Relaxed point defects in Al3InSb4 (Pmn21)

Each is one defect in a periodic cell, named by the atoms that it adds and removes. Nearby atoms may have rearranged, and its site needn't be the most stable one. Unless it was free, the lattice is the bulk crystal's, which may come from another functional.

One interstitial Al atom (Al19In6Sb24, charge +1), relaxed in r2SCAN+rVV10:
49
Lattice="0 7.6172 -7.256 8.7998 0 -7.256 -8.7998 -7.6172 -7.256" pbc="T T T"
Sb -0.023 -1.307 -18.983
Al -0.009 1.222 -18.192
Sb 0.013 -6.246 -15.485
Sb -2.299 -2.59 -15.498
Sb 0.016 1.362 -15.487
Sb 6.512 5.042 -15.514
Sb -4.392 1.243 -15.316
Sb 4.431 1.274 -15.341
Al -4.405 -1.303 -14.552
Al -2.181 -5.074 -14.548
In 0.007 -1.338 -14.516
Al -2.212 2.541 -14.537
Al 2.245 2.545 -14.519
Sb -2.135 -5.052 -11.858
Sb 2.111 -5.022 -11.865
Sb -4.486 -1.363 -11.893
Sb 4.461 -1.36 -11.891
Sb -2.111 2.561 -11.877
Sb 2.127 2.556 -11.862
Sb 6.703 2.569 -11.873
Sb 4.4 6.217 -11.857
Sb -0.009 -1.257 -11.689
Al -2.299 -2.509 -10.953
In -4.433 -6.375 -10.877
Al -6.638 -2.579 -10.911
Al 2.265 -2.501 -10.941
In -4.406 1.276 -10.89
Al -0.004 1.302 -10.895
In 4.425 1.282 -10.886
Al 2.199 5.044 -10.923
Al 6.582 5.041 -10.908
Al -0.009 -3.769 -9.749
Sb 2.297 5.031 -8.262
Sb -6.484 -2.587 -8.249
Sb -2.288 -2.564 -8.246
Sb 2.307 -2.567 -8.233
Sb 0.018 1.405 -8.236
Sb 4.418 1.27 -8.072
Al -6.591 -5.066 -7.289
Al -4.417 -1.259 -7.277
Al 4.448 -1.261 -7.261
Al -2.182 2.569 -7.281
Al 2.227 2.563 -7.282
In 0.012 6.328 -7.288
In 0.008 -1.216 -7.228
Sb 2.114 2.565 -4.617
Sb 0.006 -1.265 -4.423
Al -2.184 -2.571 -3.662
Al -0.001 1.286 -3.64

One interstitial Al atom (Al19In6Sb24, charge +2, atomic moments summing to 0.5 μB), relaxed in r2SCAN+rVV10:
49
Lattice="0 7.6172 -7.256 8.7998 0 -7.256 -8.7998 -7.6172 -7.256" pbc="T T T"
Sb -0.019 -1.278 -18.908
Al -0.01 1.261 -18.152
Sb -2.284 -2.611 -15.46
Sb 0.019 1.479 -15.497
Sb 6.53 5.047 -15.472
Sb 0.018 -6.24 -15.426
Sb 2.307 -2.591 -15.437
Sb -4.301 1.219 -15.356
Sb 4.413 1.275 -15.271
Al -2.297 -5.139 -14.57
In -0.002 -1.151 -14.56
Al -4.386 -1.31 -14.487
Al -2.19 2.593 -14.518
Al 2.236 2.577 -14.495
Al 0.004 -3.847 -13.347
Sb 2.14 -5.06 -11.856
Sb -2.134 -5.04 -11.857
Sb -2.095 2.602 -11.862
Sb 4.397 6.182 -11.853
Sb -4.427 -1.375 -11.827
Sb 4.413 -1.396 -11.835
Sb 2.129 2.59 -11.842
Sb 6.682 2.561 -11.833
Sb 0.001 -1.263 -11.677
In -4.498 -6.427 -10.901
Al -6.627 -2.55 -10.86
Al -2.233 -2.521 -10.864
Al 2.218 -2.542 -10.863
In 4.392 1.25 -10.88
Al 0.01 1.332 -10.884
Al 6.59 5.04 -10.884
Al 2.175 5.069 -10.876
In -4.293 1.242 -10.815
Sb 2.268 -2.577 -8.207
Sb -2.275 -2.546 -8.214
Sb -0.007 1.39 -8.221
Sb 2.307 5.047 -8.214
Sb 4.33 1.198 -8.067
Al -6.473 -5.126 -7.304
Al 4.403 -1.337 -7.259
Al 2.187 2.567 -7.269
Al -4.383 -1.278 -7.231
In 0.009 -1.234 -7.216
Al -2.185 2.568 -7.247
In 0.017 6.314 -7.207
Sb 2.102 2.608 -4.601
Sb 0.003 -1.23 -4.396
Al -2.186 -2.537 -3.619
Al -0.001 1.319 -3.615

One interstitial In atom (Al18In7Sb24, charge +1), relaxed in r2SCAN+rVV10:
49
Lattice="0 7.6172 -7.256 8.7998 0 -7.256 -8.7998 -7.6172 -7.256" pbc="T T T"
Sb -0.019 -1.319 -18.994
Al -0.006 1.202 -18.203
Sb 0.016 -6.249 -15.488
Sb -2.309 -2.607 -15.503
Sb 0.012 1.272 -15.457
Sb 6.527 5.04 -15.52
Sb -4.385 1.234 -15.327
Sb 4.422 1.285 -15.346
Al -2.185 -5.084 -14.558
Al -4.405 -1.307 -14.558
In -0.002 -1.405 -14.499
Al -2.21 2.533 -14.537
Al 2.23 2.546 -14.526
Sb -2.143 -5.059 -11.883
Sb 2.123 -5.02 -11.886
Sb -4.496 -1.355 -11.9
Sb 4.471 -1.335 -11.88
Sb -2.115 2.568 -11.877
Sb 2.125 2.566 -11.87
Sb 6.701 2.572 -11.875
Sb 4.41 6.221 -11.846
Sb -0.013 -1.233 -11.698
Al -2.324 -2.501 -10.955
In -4.43 -6.372 -10.885
Al -6.637 -2.582 -10.914
Al 2.288 -2.481 -10.942
In -4.408 1.28 -10.895
Al -0.004 1.32 -10.902
In 4.418 1.302 -10.882
Al 2.201 5.05 -10.932
Al 6.59 5.041 -10.908
In -0.004 -3.753 -9.681
Sb -6.487 -2.602 -8.252
Sb 2.304 5.024 -8.272
Sb -2.358 -2.54 -8.213
Sb 2.372 -2.537 -8.199
Sb 0.011 1.4 -8.242
Sb 4.413 1.275 -8.074
Al -6.577 -5.083 -7.299
Al -4.465 -1.23 -7.256
Al -2.184 2.566 -7.283
Al 2.217 2.56 -7.283
In 0.025 6.325 -7.298
In 0.004 -1.224 -7.234
Al 4.497 -1.239 -7.239
Sb 2.112 2.562 -4.619
Sb 0.012 -1.256 -4.428
Al -2.177 -2.563 -3.668
Al -0.004 1.29 -3.641

Sb in place of one Al atom (Al35In12Sb49, charge +2), relaxed in r2SCAN+rVV10:
96
Lattice="8.7998 7.6172 -7.256 -8.7998 7.6172 -7.256 0 15.2343 7.256" pbc="T T T"
Sb 0.007 13.817 -11.733
Sb 0.003 16.517 -10.865
Al -2.261 12.646 -10.847
Al 2.275 12.644 -10.846
Sb 0.008 9 -8.202
Sb -2.292 12.642 -8.194
Sb 2.31 12.644 -8.193
Sb -2.265 20.297 -8.185
Sb 2.286 20.298 -8.187
Sb 0.008 24.244 -8.208
Sb -4.385 8.852 -8.047
Sb 4.4 8.853 -8.046
Sb -4.41 16.468 -8.026
Sb 4.429 16.467 -8.024
Sb 0.01 16.614 -8.021
Al -6.582 10.167 -7.317
Al 2.21 10.156 -7.251
Al 6.598 10.167 -7.319
In 0.009 29.194 -7.336
Al -2.194 10.154 -7.25
Al -4.401 13.929 -7.232
In 0.009 13.885 -7.205
Al 4.42 13.929 -7.23
Al -2.269 17.832 -7.235
Al 2.289 17.832 -7.236
In 0.01 21.621 -7.205
Sb -4.378 6.215 -4.592
Sb 4.39 6.218 -4.592
Sb -2.105 10.206 -4.583
Sb 2.114 10.208 -4.585
Sb -6.54 10.275 -4.61
Sb 6.549 10.279 -4.613
Sb -4.392 13.828 -4.569
Sb 4.403 13.828 -4.567
Sb -6.67 17.817 -4.58
Sb -2.119 17.806 -4.573
Sb 2.126 17.806 -4.575
Sb 6.679 17.816 -4.577
Sb -4.391 21.458 -4.576
Sb 4.401 21.458 -4.575
Sb -2.107 25.424 -4.584
Sb 2.115 25.423 -4.586
Sb 0.006 6.378 -4.416
Sb 0.005 13.986 -4.393
Sb 0.004 21.604 -4.397
Al -2.171 5.057 -3.626
Al 2.185 5.06 -3.626
In -4.319 8.819 -3.569
In 4.33 8.823 -3.571
Al 0.005 8.913 -3.617
Al -2.188 12.675 -3.603
Al 2.2 12.675 -3.602
Al -6.62 12.756 -3.577
Al 6.632 12.758 -3.576
In -4.405 16.484 -3.597
Al 0.005 16.534 -3.612
In 4.413 16.484 -3.596
Al -6.595 20.298 -3.629
Al -2.191 20.299 -3.62
Al 2.2 20.299 -3.62
Al 6.606 20.297 -3.628
In -4.4 24.1 -3.613
Al 0.005 24.143 -3.609
In 4.407 24.1 -3.612
Sb 0.008 1.383 -0.953
Sb -2.267 5.046 -0.955
Sb 2.286 5.045 -0.956
Sb 0.009 9.011 -0.953
Sb -6.492 20.254 -0.96
Sb -2.264 20.265 -0.953
Sb 2.283 20.265 -0.954
Sb 6.509 20.254 -0.959
Sb -2.267 12.655 -0.942
Sb 2.287 12.655 -0.941
Sb 0.008 16.624 -0.947
Sb -4.388 16.477 -0.781
Sb 4.403 16.478 -0.781
In 0.009 6.377 0.013
Al -2.181 10.18 0.013
Al 2.2 10.179 0.011
Al -4.375 13.944 0.017
Al 4.396 13.944 0.016
In 0.01 13.986 0.031
Al -6.585 17.778 0
Al -2.196 17.788 0.007
Al 2.211 17.788 0.008
Al 6.601 17.778 0.002
Al -4.383 21.545 -0.007
Al 4.4 21.546 -0.007
In 0.01 21.592 0.024
Sb -2.117 17.813 2.68
Sb 2.125 17.816 2.68
Sb 0.006 6.405 2.831
Sb 0.005 13.982 2.852
Al 0.006 8.943 3.64
Al 0.005 16.528 3.617

Sb in place of one In atom (Al36In11Sb49, charge +2), relaxed in r2SCAN+rVV10:
96
Lattice="8.7998 7.6172 -7.256 -8.7998 7.6172 -7.256 0 15.2343 7.256" pbc="T T T"
Sb -0.003 13.991 -11.662
Al -2.195 12.676 -10.885
Al 2.189 12.676 -10.884
Al -0.004 16.523 -10.861
Sb -0.002 9.023 -8.206
Sb -2.297 12.649 -8.214
Sb 2.293 12.651 -8.213
Sb -0.002 16.622 -8.202
Sb -2.267 20.286 -8.219
Sb 2.266 20.287 -8.219
Sb -0.001 24.237 -8.22
Sb -4.406 8.885 -8.056
Sb 4.403 8.886 -8.055
Sb -4.386 16.495 -8.055
Sb 4.379 16.496 -8.055
Al -2.193 17.803 -7.251
Al 2.187 17.805 -7.251
Al -6.623 10.13 -7.225
Al 6.619 10.129 -7.223
Al -2.207 10.174 -7.248
Al 2.203 10.175 -7.249
Al -4.365 13.986 -7.212
In -0.003 13.984 -7.234
Al 4.361 13.987 -7.211
In -0.001 21.613 -7.211
In 0 29.199 -7.225
Sb -4.409 6.231 -4.575
Sb 4.401 6.23 -4.576
Sb -6.691 10.187 -4.571
Sb -2.129 10.208 -4.574
Sb 2.116 10.208 -4.576
Sb 6.68 10.186 -4.569
Sb -4.386 13.864 -4.56
Sb 4.378 13.866 -4.56
Sb -6.661 17.833 -4.562
Sb -2.123 17.828 -4.583
Sb 2.11 17.829 -4.583
Sb 6.65 17.831 -4.56
Sb -4.4 21.462 -4.585
Sb 4.393 21.462 -4.585
Sb -2.119 25.434 -4.59
Sb 2.109 25.434 -4.59
Sb -0.003 6.381 -4.43
Sb -0.006 14.007 -4.416
Sb -0.004 21.612 -4.398
Al -2.186 5.073 -3.677
Al 2.18 5.072 -3.677
Al -0.005 8.911 -3.667
In -4.398 8.869 -3.615
In 4.384 8.868 -3.616
Al -6.555 12.655 -3.632
Al -2.18 12.687 -3.622
Al 2.172 12.688 -3.623
Al 6.547 12.655 -3.632
In -4.385 16.505 -3.582
Al -0.006 16.549 -3.621
In 4.373 16.507 -3.582
Al -6.604 20.323 -3.615
Al -2.2 20.305 -3.618
Al 2.194 20.306 -3.618
Al 6.599 20.323 -3.616
In -4.393 24.104 -3.623
In 4.381 24.104 -3.623
Al -0.005 24.159 -3.622
Sb -0.001 1.371 -0.962
Sb -2.326 5.025 -0.961
Sb 2.321 5.027 -0.961
Sb -2.253 12.644 -0.955
Sb 2.253 12.646 -0.956
Sb -0.002 16.643 -0.95
Sb 6.519 20.272 -0.95
Sb -0.004 9.05 -0.95
Sb -6.518 20.272 -0.95
Sb -2.291 20.284 -0.948
Sb 2.29 20.284 -0.948
Sb -4.389 16.472 -0.772
Sb 4.388 16.473 -0.772
Sb -0.002 6.364 0.02
Al -2.265 10.181 0.047
Al 2.259 10.182 0.044
Al -4.392 13.926 0.001
Al 4.392 13.926 0.001
In -0.001 14.01 0.033
Al -6.589 17.786 -0.005
Al -2.207 17.803 0.009
Al 2.204 17.802 0.008
Al 6.588 17.786 -0.005
Al -4.41 21.568 0.006
In -0.001 21.607 -0.012
Al 4.41 21.568 0.006
Sb -2.129 17.812 2.685
Sb 2.118 17.812 2.683
Sb -0.004 13.994 2.847
Sb -0.004 6.383 2.893
Al -0.004 8.991 3.624
Al -0.005 16.536 3.626

In in place of one Sb atom (Al36In13Sb47, charge -2), relaxed in r2SCAN+rVV10:
96
Lattice="8.7998 7.6172 -7.256 -8.7998 7.6172 -7.256 0 15.2343 7.256" pbc="T T T"
Sb -0.001 14.012 -11.652
Al -2.193 12.691 -10.868
Al 2.192 12.692 -10.868
Al -0.002 16.571 -10.885
Sb 0.002 9.006 -8.2
Sb -2.28 12.663 -8.2
Sb 2.285 12.663 -8.201
Sb 0 16.639 -8.201
Sb -2.306 20.247 -8.197
Sb 2.309 20.249 -8.197
Sb -0.001 24.27 -8.204
Sb -4.402 8.864 -8.026
Sb 4.405 8.866 -8.027
Sb -4.41 16.467 -8.026
Sb 4.411 16.466 -8.025
In 0.001 21.594 -7.293
Al -6.588 10.203 -7.234
Al -2.206 10.179 -7.244
Al 2.209 10.179 -7.244
Al 6.592 10.203 -7.235
Al -4.423 13.917 -7.237
Al 4.429 13.915 -7.238
In 0.002 13.993 -7.233
Al -2.218 17.787 -7.226
Al 2.22 17.789 -7.229
In 0.001 29.227 -7.22
Sb -4.39 6.199 -4.583
Sb 4.387 6.197 -4.583
Sb -6.649 10.202 -4.561
Sb -2.127 10.194 -4.574
Sb 2.122 10.195 -4.574
Sb 6.642 10.199 -4.561
Sb -4.385 13.81 -4.567
Sb 4.381 13.809 -4.567
Sb -6.699 17.847 -4.574
Sb -2.139 17.803 -4.554
Sb 2.13 17.804 -4.557
Sb 6.688 17.847 -4.574
Sb -4.392 21.487 -4.555
Sb 4.388 21.487 -4.554
Sb -2.116 25.445 -4.56
Sb 2.11 25.446 -4.562
Sb -0.001 6.367 -4.398
Sb -0.001 13.996 -4.405
Sb -0.002 21.604 -4.442
Al -2.198 5.042 -3.608
Al 2.196 5.042 -3.607
In -4.406 8.841 -3.599
In 4.399 8.839 -3.599
Al -0.002 8.926 -3.615
Al -6.652 12.72 -3.631
Al -2.186 12.687 -3.622
Al 2.184 12.687 -3.621
Al 6.649 12.715 -3.633
In -4.444 16.462 -3.622
Al -0.003 16.539 -3.612
In 4.434 16.461 -3.623
Al -6.588 20.305 -3.619
Al -2.187 20.298 -3.624
Al 2.184 20.298 -3.624
Al 6.584 20.305 -3.618
In -4.399 24.126 -3.588
Al -0.002 24.138 -3.617
In 4.392 24.127 -3.588
Sb -2.241 5.054 -0.962
Sb 2.248 5.053 -0.962
Sb -0.001 8.971 -0.969
Sb -2.274 20.269 -0.95
Sb 2.278 20.269 -0.95
Sb 0.001 1.402 -0.934
Sb -2.281 12.652 -0.946
Sb 2.284 12.651 -0.945
Sb -0.002 16.618 -0.942
Sb -6.522 20.271 -0.943
Sb 6.524 20.271 -0.943
Sb -4.414 16.469 -0.785
Sb 4.414 16.469 -0.785
Al -2.179 10.162 0.009
Al 2.178 10.162 0.008
Al -4.403 13.927 0.029
Al 4.407 13.926 0.028
In 0.001 13.969 0.031
Al -6.606 17.788 0.023
Al -2.216 17.779 0.002
Al 2.215 17.778 0
Al 6.605 17.788 0.025
Al -4.399 21.551 0.009
In 0.002 21.599 0.043
Al 4.403 21.552 0.008
In 0.004 6.373 0.245
Sb -2.114 17.803 2.672
Sb 2.109 17.804 2.67
Sb -0.002 13.983 2.86
In -0.003 6.374 2.975
Al -0.006 8.868 3.616
Al -0.002 16.523 3.65

Al in place of one Sb atom (Al37In12Sb47, charge -2), relaxed in r2SCAN+rVV10:
96
Lattice="8.7998 7.6172 -7.256 -8.7998 7.6172 -7.256 0 15.2343 7.256" pbc="T T T"
Sb 0.003 14.007 -11.655
Al -2.191 12.688 -10.871
Al 2.196 12.688 -10.87
Al 0.002 16.568 -10.892
Sb 0.004 9.008 -8.201
Sb -2.278 12.661 -8.202
Sb 2.288 12.66 -8.201
Sb 0.004 16.637 -8.207
Sb -2.292 20.256 -8.217
Sb 2.302 20.256 -8.216
Sb 0.001 24.255 -8.222
Sb -4.4 8.864 -8.03
Sb 4.409 8.865 -8.031
Sb -4.404 16.469 -8.028
Sb 4.411 16.468 -8.029
In 0.005 21.594 -7.277
Al -6.587 10.204 -7.237
Al -2.204 10.177 -7.242
Al 2.212 10.177 -7.242
Al 6.596 10.205 -7.236
Al -4.42 13.918 -7.238
Al 4.431 13.917 -7.237
In 0.005 13.993 -7.233
Al -2.212 17.796 -7.239
Al 2.22 17.796 -7.239
In 0.005 29.224 -7.225
Sb -4.388 6.207 -4.579
Sb 4.391 6.206 -4.579
Sb -6.657 10.223 -4.563
Sb -2.121 10.192 -4.571
Sb 2.121 10.194 -4.572
Sb 6.656 10.217 -4.562
Sb -4.4 13.812 -4.567
Sb 4.403 13.809 -4.566
Sb -6.707 17.826 -4.574
Sb -2.132 17.806 -4.564
Sb 2.13 17.807 -4.565
Sb 6.703 17.825 -4.573
Sb -4.395 21.476 -4.563
Sb 4.396 21.476 -4.563
Sb -2.115 25.44 -4.567
Sb 2.115 25.441 -4.569
Sb 0.002 6.368 -4.402
Sb 0.001 13.993 -4.405
Sb 0.001 21.605 -4.431
Al -6.709 12.76 -3.656
Al 6.713 12.754 -3.658
Al 2.197 5.05 -3.598
Al -2.193 5.051 -3.598
In -4.413 8.856 -3.602
Al 0.001 8.921 -3.604
In 4.41 8.854 -3.601
Al -2.193 12.687 -3.625
Al 2.196 12.688 -3.624
In -4.434 16.466 -3.628
Al 0 16.539 -3.616
In 4.432 16.463 -3.628
Al -6.593 20.29 -3.624
Al -2.187 20.297 -3.625
Al 2.19 20.297 -3.624
Al 6.595 20.291 -3.624
In -4.399 24.116 -3.593
Al 0.001 24.142 -3.617
In 4.397 24.118 -3.594
Sb 0.002 8.95 -0.953
Sb -2.273 20.268 -0.95
Sb 0.004 1.4 -0.936
Sb -2.228 5.064 -0.948
Sb 2.238 5.063 -0.948
Sb -2.278 12.648 -0.95
Sb 2.288 12.648 -0.948
Sb 0.003 16.619 -0.944
Sb -6.517 20.266 -0.947
Sb 2.283 20.269 -0.95
Sb 6.528 20.267 -0.947
Sb -4.408 16.469 -0.789
Sb 4.414 16.469 -0.789
Al -2.176 10.159 0.009
Al 2.181 10.158 0.007
Al -4.405 13.923 0.018
Al 4.415 13.923 0.017
In 0.005 13.968 0.026
Al -6.607 17.779 0.013
Al -2.212 17.779 0.004
Al 2.218 17.779 0.002
Al 6.612 17.78 0.015
Al -4.397 21.55 0.01
In 0.005 21.6 0.039
Al 4.408 21.552 0.009
In 0.006 6.368 0.315
Sb -2.114 17.81 2.675
Sb 2.113 17.81 2.673
Al 0 6.371 2.941
Sb 0.001 13.984 2.856
Al -0.002 8.793 3.592
Al 0 16.526 3.648
